Relaxed point defects in YTiSbO6 (Pna21)

Each is one defect in a periodic cell, named by the atoms that it adds and removes. Nearby atoms may have rearranged, and its site needn't be the most stable one. Unless it was free, the lattice is the bulk crystal's, which may come from another functional.

Sb in place of one O atom (O47Sb9Ti8Y8, charge -3), loosely relaxed in r2SCAN:
72
Lattice="0 5.2248 -7.3711 0 -5.2248 -7.3711 -10.9609 0 0" pbc="T T T"
O -7.666 0.135 -14.337
Y -5.875 0.157 -12.999
O -1.593 0.288 -12.875
O -9.724 0.917 -12.907
O -7.627 -0.958 -11.943
O -2.189 -2.055 -11.529
O -5.109 -1.382 -11.47
O -10.709 -1.316 -11.334
Ti -6.987 -2.5 -11.142
Sb -3.912 2.31 -11.117
Ti -1.476 -0.221 -11.002
Sb -9.22 0.032 -11.019
O -5.753 1.382 -10.763
O -0.377 1.259 -10.72
O -3.188 0.572 -10.615
O -8.599 2.401 -10.586
O -6.716 -1.512 -9.442
Y -10.691 -2.428 -9.173
O -3.815 -2.23 -9.246
O -1.361 -0.894 -9.211
Y -4.902 -0.204 -9.228
Y -10.49 2.792 -9.22
O -3.867 2.879 -9.235
O -6.634 3.775 -9.085
O -9.4 -0.671 -8.998
O -8.763 1.795 -8.038
O -9.058 -3.118 -7.882
O -3.102 -4.612 -7.844
O -5.469 -3.924 -7.78
Sb -6.97 -2.444 -7.761
O -3.241 0.595 -7.846
O -0.409 -3.973 -7.657
O -0.319 1.272 -7.665
O -5.738 1.384 -7.694
Ti -9.362 -4.879 -7.397
Ti -3.882 -2.859 -7.409
Sb -1.572 -0.22 -7.375
Sb -1.496 4.894 -7.386
Ti -9.376 0.151 -7.346
Ti -3.948 2.376 -7.306
O -5.141 -1.393 -7.173
Sb -7.175 2.787 -7.239
O -10.678 3.967 -7.051
O -10.878 -1.215 -6.998
O -4.958 3.897 -7.007
O -7.714 -0.528 -6.871
O -2.27 3.158 -6.881
O -2.339 -1.969 -6.837
O -4.237 -3.508 -5.556
Y -5.853 0.086 -5.585
Y -0.594 -2.872 -5.523
O -1.623 0.375 -5.477
O -9.692 0.921 -5.505
O -4.15 1.608 -5.546
Y -0.491 2.366 -5.514
Sb -8.569 -2.447 -5.406
O -7.071 1.823 -5.375
O -2.265 -2 -4.174
O -7.693 -0.607 -4.159
O -5.124 -1.362 -3.984
O -10.724 -1.238 -3.948
Sb -3.878 2.353 -3.753
Sb -9.409 0.281 -3.693
Ti -1.536 -0.287 -3.647
O -0.234 1.197 -3.352
Ti -6.871 -2.239 -3.27
O -5.572 1.355 -3.305
O -3.063 0.639 -3.164
O -8.603 1.977 -3.116
O -9.38 -0.391 -1.85
O -1.304 -0.991 -1.85
Y -4.757 -0.238 -1.797

Sb in place of one O atom (O47Sb9Ti8Y8, charge +2, atomic moments summing to 0.8 μB), loosely relaxed in r2SCAN:
72
Lattice="0 5.2248 -7.3711 0 -5.2248 -7.3711 -10.9609 0 0" pbc="T T T"
Y -6.016 0.19 -12.889
O -1.678 0.361 -12.868
O -9.739 0.943 -12.9
O -2.293 -2.031 -11.528
O -7.766 -0.551 -11.513
O -10.724 -1.275 -11.374
O -5.242 -1.323 -11.325
Sb -9.497 0.268 -11.092
Ti -1.596 -0.31 -11.046
Sb -3.932 2.233 -11.01
Ti -7.156 -2.224 -10.886
O -0.313 1.211 -10.739
O -5.748 1.316 -10.69
O -8.692 2.009 -10.572
O -3.167 0.544 -10.455
O -1.341 -1.012 -9.256
O -6.863 3.634 -9.289
Y -10.472 -2.419 -9.197
O -3.955 -2.346 -9.197
O -9.436 -0.345 -9.212
Y -10.486 2.849 -9.204
O -3.898 2.925 -9.17
O -6.828 -1.625 -9.136
Y -5.018 -0.263 -9.116
O -3.266 -4.683 -7.888
O -8.749 2.002 -7.888
O -8.729 -3.219 -7.8
O -5.817 -3.908 -7.652
O -0.378 -3.932 -7.659
O -3.312 0.542 -7.694
O -0.347 1.304 -7.726
O -5.838 1.382 -7.742
Sb -1.502 -0.247 -7.509
Sb -7.075 2.872 -7.469
Ti -3.952 -3.016 -7.377
Ti -9.452 0.295 -7.352
Sb -1.556 4.962 -7.366
Ti -9.402 -4.966 -7.32
Sb -7.048 -2.363 -7.336
Ti -3.974 2.401 -7.329
O -5.241 -1.463 -7.061
O -10.784 -1.228 -7.078
O -5.312 3.835 -7.084
O -10.787 4.001 -7.031
O -2.491 -1.906 -6.864
O -2.396 3.244 -6.858
O -7.85 4.579 -6.851
O -7.921 -0.642 -6.782
O -1.66 0.313 -5.568
O -9.749 0.955 -5.615
O -4.219 -3.563 -5.512
O -7.097 -2.935 -5.462
Y -0.547 -2.845 -5.517
Y -3.817 -0.463 -5.522
O -4.258 1.742 -5.537
O -7.201 2.286 -5.521
Y -0.529 2.374 -5.518
Sb -6.655 0.379 -5.237
O -2.402 -1.929 -4.222
O -10.793 -1.293 -3.972
O -5.171 -1.445 -3.935
Sb -9.335 0.205 -3.748
Sb -4.009 2.385 -3.717
Ti -7.004 -2.518 -3.595
Ti -1.436 -0.248 -3.534
O -3.263 0.56 -3.368
O -0.208 1.197 -3.388
O -5.846 1.418 -3.355
O -8.67 2.085 -3.157
Y -5.018 -0.246 -1.862
O -1.356 -0.946 -1.828
O -9.472 -0.326 -1.756

Sb in place of one O atom (O47Sb9Ti8Y8, charge +4, atomic moments summing to 0.7 μB), loosely relaxed in r2SCAN:
72
Lattice="0 5.2248 -7.3711 0 -5.2248 -7.3711 -10.9609 0 0" pbc="T T T"
Y -6.001 0.163 -12.896
O -1.67 0.361 -12.863
O -9.72 0.948 -12.906
O -2.303 -2.051 -11.546
O -7.755 -0.567 -11.506
O -10.715 -1.288 -11.366
O -5.229 -1.317 -11.323
Sb -9.481 0.249 -11.104
Ti -1.588 -0.324 -11.045
Sb -3.922 2.213 -11.004
Ti -6.98 2.626 -10.973
Ti -7.12 -2.251 -10.864
O -0.287 1.2 -10.744
O -5.755 1.276 -10.668
O -8.652 1.992 -10.564
O -3.158 0.535 -10.449
O -1.342 -1.001 -9.251
O -6.871 3.625 -9.335
Y -10.478 -2.399 -9.193
O -3.934 -2.341 -9.178
O -9.425 -0.333 -9.205
Y -10.505 2.834 -9.207
O -6.833 -1.622 -9.13
Y -4.991 -0.291 -9.114
O -3.965 2.846 -9.145
O -3.272 -4.692 -7.879
O -8.793 2.026 -7.866
O -8.74 -3.198 -7.805
O -0.366 -3.924 -7.662
O -3.326 0.552 -7.664
O -0.337 1.299 -7.69
O -5.796 -3.892 -7.646
O -6.017 1.291 -7.596
Sb -1.513 -0.246 -7.5
Sb -7.145 2.964 -7.51
Ti -3.948 -3.029 -7.384
Ti -9.465 0.277 -7.379
Sb -1.553 4.98 -7.357
Ti -9.434 -4.92 -7.313
Sb -7.047 -2.374 -7.336
Ti -3.934 2.42 -7.315
O -10.779 -1.215 -7.076
O -5.329 3.803 -7.12
O -5.266 -1.414 -7.03
O -10.788 4.016 -7.045
O -2.48 -1.912 -6.852
O -7.846 4.669 -6.886
O -7.923 -0.643 -6.8
O -2.401 3.24 -6.845
Sb -6.529 0.587 -5.676
O -9.681 0.925 -5.562
O -7.227 2.406 -5.559
O -4.217 -3.549 -5.499
Y -0.539 -2.839 -5.509
Y -3.766 -0.535 -5.483
O -1.651 0.308 -5.547
O -4.377 1.664 -5.535
Y -0.503 2.371 -5.514
O -7.09 -2.939 -5.449
O -2.377 -1.937 -4.178
O -10.768 -1.279 -3.964
O -5.163 -1.468 -3.928
Sb -9.406 0.232 -3.712
Sb -4.017 2.38 -3.708
Ti -1.464 -0.237 -3.506
O -3.244 0.556 -3.358
O -0.226 1.202 -3.373
O -5.812 1.461 -3.327
O -8.644 2.019 -3.167
Y -5.036 -0.234 -1.891
O -1.377 -0.948 -1.819
O -9.454 -0.337 -1.799

Sb in place of one O atom (O47Sb9Ti8Y8, charge +6, atomic moments summing to 0.9 μB), loosely relaxed in r2SCAN:
72
Lattice="0 5.2248 -7.3711 0 -5.2248 -7.3711 -10.9609 0 0" pbc="T T T"
Y -6.014 0.234 -12.903
O -1.683 0.409 -12.882
O -9.744 1.038 -12.933
O -2.349 -1.981 -11.544
O -7.814 -0.579 -11.55
O -10.748 -1.251 -11.401
O -5.332 -1.336 -11.353
Sb -9.523 0.283 -11.178
Ti -1.653 -0.232 -11.057
Sb -4.012 2.278 -11.028
Ti -7.16 -2.211 -10.904
O -0.304 1.238 -10.745
O -5.803 1.38 -10.728
O -3.221 0.593 -10.486
O -8.69 1.978 -10.538
O -1.322 -0.927 -9.273
O -9.382 -0.402 -9.293
O -6.884 3.572 -9.281
Y -10.562 -2.405 -9.243
O -4.013 -2.305 -9.223
O -6.885 -1.651 -9.166
Y -10.554 2.819 -9.164
O -3.992 2.921 -9.174
Y -5.063 -0.225 -9.145
O -3.301 -4.661 -7.915
O -8.77 -3.194 -7.859
O -8.841 1.981 -7.776
O -5.817 -3.871 -7.68
O -0.38 -3.901 -7.707
O -3.324 0.587 -7.708
Ti -9.427 0.192 -7.619
O -5.984 1.304 -7.574
O -0.241 1.282 -7.6
Sb -1.52 -0.211 -7.515
Sb -7.154 2.919 -7.474
Ti -3.973 -3.004 -7.423
Sb -7.078 -2.368 -7.351
Sb -1.586 5.024 -7.382
Ti -9.431 -4.904 -7.265
Ti -3.979 2.447 -7.346
O -5.315 -1.379 -7.056
O -10.739 -1.165 -7.084
O -5.364 3.808 -7.074
O -10.826 4.056 -7.031
O -2.47 -1.888 -6.901
O -2.418 3.275 -6.885
O -7.898 -0.546 -6.808
O -7.887 4.625 -6.843
Y -3.77 -0.51 -5.557
O -1.638 0.327 -5.569
O -4.333 1.687 -5.553
O -4.221 -3.459 -5.542
O -7.145 -2.96 -5.497
Y -0.568 -2.784 -5.544
Sb -6.535 0.517 -5.54
O -7.387 2.252 -5.54
Y -0.673 2.494 -5.526
O -2.394 -1.891 -4.19
O -7.8 -0.526 -4.239
O -5.199 -1.354 -3.985
O -10.683 -1.231 -3.996
Ti -7.117 -2.44 -3.655
Sb -4.054 2.407 -3.74
Ti -1.55 -0.24 -3.542
Sb -9.425 0.186 -3.482
O -0.178 1.219 -3.531
O -5.87 1.396 -3.481
O -3.226 0.609 -3.361
O -8.699 1.96 -3.231
O -1.343 -0.89 -1.854
Y -5.107 -0.228 -1.887
O -9.406 -0.441 -1.718

Sb in place of one O atom (O47Sb9Ti8Y8, charge -2, atomic moments summing to 0.8 μB), loosely relaxed in r2SCAN:
72
Lattice="0 5.2248 -7.3711 0 -5.2248 -7.3711 -10.9609 0 0" pbc="T T T"
O -7.696 0.079 -14.269
Y -5.859 0.119 -12.971
O -1.602 0.286 -12.894
O -9.743 0.993 -12.935
O -7.605 -0.941 -11.856
O -2.197 -2.054 -11.538
O -5.125 -1.39 -11.423
O -10.719 -1.317 -11.35
Ti -6.994 -2.518 -11.101
Sb -3.924 2.303 -11.112
Ti -1.49 -0.231 -11.004
Sb -9.248 0.037 -11.027
O -5.771 1.392 -10.771
O -0.404 1.263 -10.731
O -3.204 0.56 -10.617
O -8.581 2.385 -10.645
O -6.713 -1.618 -9.355
Y -10.642 -2.43 -9.185
O -3.819 -2.242 -9.23
O -1.348 -0.915 -9.221
Y -4.922 -0.214 -9.218
Y -10.489 2.796 -9.236
O -3.879 2.886 -9.236
O -6.647 3.769 -9.071
O -9.387 -0.648 -9.027
O -8.749 1.809 -8.063
O -8.922 -3.099 -7.897
O -3.237 0.588 -7.854
O -3.112 -4.602 -7.844
O -5.547 -3.907 -7.777
O -0.382 -3.961 -7.677
O -0.297 1.264 -7.681
O -5.73 1.379 -7.681
Sb -6.935 -2.421 -7.64
Ti -9.35 -4.883 -7.406
Ti -3.868 -2.87 -7.406
Sb -1.56 -0.222 -7.396
Ti -9.375 0.171 -7.374
Sb -1.483 4.902 -7.402
Ti -3.931 2.378 -7.312
Sb -7.165 2.773 -7.221
O -5.15 -1.398 -7.147
O -10.658 3.984 -7.057
O -10.865 -1.239 -7.016
O -4.941 3.903 -7.006
O -7.703 -0.535 -6.911
O -2.25 3.159 -6.904
O -2.359 -1.96 -6.846
O -4.245 -3.514 -5.559
Y -5.831 0.121 -5.567
Y -0.671 -2.877 -5.524
O -1.611 0.362 -5.495
O -9.683 0.908 -5.527
O -4.138 1.627 -5.545
Y -0.49 2.365 -5.524
Sb -8.654 -2.412 -5.407
O -7.09 1.828 -5.352
O -2.288 -1.99 -4.173
O -7.683 -0.605 -4.169
O -5.137 -1.365 -3.985
O -10.707 -1.255 -3.965
Ti -1.544 -0.275 -3.659
Sb -9.413 0.284 -3.708
Sb -3.877 2.353 -3.743
O -0.237 1.193 -3.369
Ti -6.864 -2.202 -3.261
O -5.565 1.337 -3.316
O -3.065 0.634 -3.163
O -8.636 1.982 -3.129
O -1.291 -0.978 -1.862
O -9.365 -0.38 -1.859
Y -4.768 -0.232 -1.791

Sb in place of one Y atom (O48Sb9Ti8Y7, charge +2), loosely relaxed in r2SCAN:
72
Lattice="0 5.2248 -7.3711 0 -5.2248 -7.3711 -10.9609 0 0" pbc="T T T"
Sb -5.989 0.258 -12.894
O -1.594 0.368 -12.9
O -9.651 0.933 -12.923
O -7.594 -0.535 -11.602
O -2.216 -1.984 -11.543
O -5.201 -1.203 -11.475
O -10.616 -1.289 -11.379
Sb -9.396 0.245 -11.117
Sb -3.967 2.333 -11.104
Ti -7.074 -2.375 -11.023
Ti -1.575 -0.227 -11.024
O -0.213 1.199 -10.765
O -5.739 1.346 -10.792
O -8.615 1.987 -10.563
O -3.15 0.631 -10.538
Y -10.474 -2.377 -9.228
O -3.949 -2.241 -9.24
O -6.76 -1.708 -9.244
O -1.305 -0.926 -9.236
O -9.319 -0.352 -9.234
Y -5.029 -0.201 -9.187
Y -10.489 2.834 -9.202
O -3.965 2.954 -9.189
O -6.744 3.536 -9.188
O -3.23 -4.59 -7.88
O -8.726 -3.23 -7.867
O -3.229 0.618 -7.835
O -8.705 2.016 -7.828
O -0.28 -3.941 -7.685
O -0.277 1.28 -7.679
O -5.763 1.396 -7.655
O -5.798 -3.972 -7.646
Ti -3.879 -2.869 -7.403
Sb -7.023 -2.42 -7.429
Sb -1.513 -0.242 -7.418
Sb -7.033 2.889 -7.35
Sb -1.534 4.995 -7.419
Ti -9.398 -4.952 -7.343
Ti -9.35 0.247 -7.337
Ti -3.847 2.323 -7.344
O -5.268 -1.454 -7.052
O -10.725 -1.215 -7.09
O -10.732 4.025 -7.074
O -2.37 -1.993 -6.889
O -7.81 -0.701 -6.854
O -2.341 3.257 -6.888
O -5.317 3.987 -6.896
O -7.749 4.678 -6.812
O -4.314 -3.748 -5.551
O -9.64 0.892 -5.551
O -4.194 1.706 -5.56
O -7.019 -3.202 -5.53
Y -0.477 -2.837 -5.523
Y -5.963 0.223 -5.529
O -1.577 0.332 -5.529
O -7.088 2.245 -5.501
Y -0.459 2.375 -5.525
O -2.299 -2.019 -4.191
O -7.718 -0.658 -4.171
O -5.206 -1.372 -4.015
O -10.676 -1.305 -3.986
Sb -3.919 2.418 -3.779
Ti -1.605 -0.262 -3.658
Sb -9.435 0.212 -3.73
Ti -7.075 -2.328 -3.557
O -0.223 1.194 -3.393
O -5.687 1.463 -3.403
O -3.151 0.666 -3.221
O -8.608 1.96 -3.207
O -1.319 -0.924 -1.868
Y -4.959 -0.202 -1.861
O -9.347 -0.369 -1.831

Sb in place of one Y atom (O48Sb9Ti8Y7, charge +1, atomic moments summing to 0.9 μB), loosely relaxed in r2SCAN:
72
Lattice="0 5.2248 -7.3711 0 -5.2248 -7.3711 -10.9609 0 0" pbc="T T T"
Sb -5.946 0.354 -12.873
O -1.586 0.357 -12.896
O -9.655 0.925 -12.921
O -2.231 -1.994 -11.536
O -7.678 -0.583 -11.549
O -10.647 -1.293 -11.369
O -5.179 -1.277 -11.386
Sb -9.418 0.234 -11.108
Sb -3.938 2.365 -11.098
Ti -7.072 -2.359 -11.035
Ti -1.583 -0.245 -11.026
O -0.219 1.203 -10.759
O -5.721 1.369 -10.801
O -3.146 0.637 -10.559
O -8.619 1.978 -10.568
Y -10.479 -2.383 -9.215
O -3.92 -2.263 -9.216
O -6.762 -1.706 -9.237
O -1.307 -0.926 -9.234
O -9.359 -0.352 -9.215
Y -5.005 -0.216 -9.196
Y -10.482 2.839 -9.204
O -3.925 2.951 -9.208
O -6.763 3.521 -9.217
O -3.236 -4.601 -7.858
O -8.727 -3.23 -7.856
O -3.242 0.61 -7.841
O -8.707 1.998 -7.841
O -0.298 -3.934 -7.685
O -5.784 1.335 -7.676
O -0.29 1.289 -7.68
O -5.796 -3.955 -7.637
Ti -3.868 -2.86 -7.386
Sb -7.027 -2.399 -7.432
Sb -1.529 -0.231 -7.42
Sb -7.017 2.859 -7.377
Sb -1.533 4.993 -7.419
Ti -9.381 -4.97 -7.338
Ti -9.36 0.251 -7.339
Ti -3.877 2.352 -7.334
O -5.262 -1.441 -7.064
O -10.738 -1.208 -7.079
O -5.257 3.852 -7.055
O -10.737 4.019 -7.075
O -2.353 -1.982 -6.88
O -7.819 -0.678 -6.861
O -2.342 3.255 -6.884
O -7.813 4.604 -6.872
O -9.652 0.911 -5.55
O -4.187 1.691 -5.555
O -4.239 -3.621 -5.548
O -7.032 -3.078 -5.526
Y -0.474 -2.841 -5.524
Y -5.958 0.22 -5.528
O -1.58 0.347 -5.527
O -7.063 2.244 -5.509
Y -0.473 2.384 -5.524
O -2.258 -2.007 -4.184
O -7.722 -0.642 -4.175
O -10.664 -1.296 -3.994
O -5.186 -1.347 -4.003
Sb -3.934 2.389 -3.754
Ti -1.592 -0.253 -3.656
Sb -9.429 0.228 -3.732
Ti -7.085 -2.332 -3.589
O -0.226 1.202 -3.39
O -5.694 1.423 -3.39
O -3.141 0.65 -3.204
O -8.611 1.969 -3.205
O -1.31 -0.925 -1.867
O -9.366 -0.359 -1.842
Y -4.972 -0.225 -1.844

Sb in place of one Ti atom (O48Sb9Ti7Y8, charge +1), loosely relaxed in r2SCAN:
72
Lattice="0 5.2248 -7.3711 0 -5.2248 -7.3711 -10.9609 0 0" pbc="T T T"
Y -5.943 0.167 -12.917
O -1.58 0.35 -12.887
O -9.657 0.906 -12.918
O -2.236 -2.007 -11.532
O -7.708 -0.612 -11.53
O -10.659 -1.302 -11.362
O -5.167 -1.32 -11.361
Sb -9.423 0.217 -11.104
Sb -3.891 2.351 -11.096
Ti -7.076 -2.364 -11.015
Ti -1.575 -0.268 -11.022
O -0.218 1.195 -10.756
O -5.719 1.384 -10.742
O -3.146 0.617 -10.553
O -8.66 1.991 -10.565
Y -10.48 -2.382 -9.199
O -3.906 -2.289 -9.197
O -6.772 -1.694 -9.236
O -1.305 -0.927 -9.227
O -9.374 -0.352 -9.207
Y -4.98 -0.255 -9.192
Y -10.501 2.838 -9.205
O -3.914 2.973 -9.232
O -6.776 3.58 -9.233
O -8.717 1.994 -7.858
O -3.241 -4.605 -7.825
O -8.718 -3.23 -7.841
O -3.243 0.615 -7.844
O -5.791 -3.906 -7.663
O -0.296 -3.93 -7.677
O -5.796 1.321 -7.7
O -0.301 1.291 -7.677
Sb -7.02 -2.38 -7.429
Sb -1.533 -0.231 -7.413
Sb -7.029 2.84 -7.41
Sb -1.53 4.998 -7.412
Ti -9.37 -4.977 -7.338
Ti -3.88 -2.858 -7.322
Ti -9.37 0.249 -7.337
Ti -3.877 2.36 -7.347
O -5.263 -1.408 -7.06
O -10.735 -1.205 -7.069
O -5.261 3.81 -7.096
O -10.738 4.017 -7.076
O -2.344 -1.967 -6.87
O -7.82 -0.655 -6.873
O -2.344 3.257 -6.89
O -7.815 4.578 -6.887
Y -5.95 0.279 -5.562
O -4.18 1.703 -5.559
O -4.198 -3.538 -5.528
O -7.075 -3.02 -5.517
Y -0.468 -2.844 -5.522
O -1.585 0.354 -5.52
O -9.656 0.922 -5.544
O -7.057 2.267 -5.523
Y -0.483 2.387 -5.528
O -2.228 -1.999 -4.168
O -7.729 -0.601 -4.183
O -5.233 -1.368 -4.011
O -10.667 -1.287 -3.996
Sb -7.019 -2.35 -3.665
Ti -1.589 -0.243 -3.654
Sb -9.45 0.243 -3.725
Sb -3.939 2.379 -3.734
O -0.239 1.212 -3.381
O -5.702 1.398 -3.398
O -3.164 0.624 -3.205
O -8.62 1.967 -3.194
O -1.311 -0.911 -1.862
O -9.377 -0.359 -1.843
Y -4.955 -0.178 -1.811
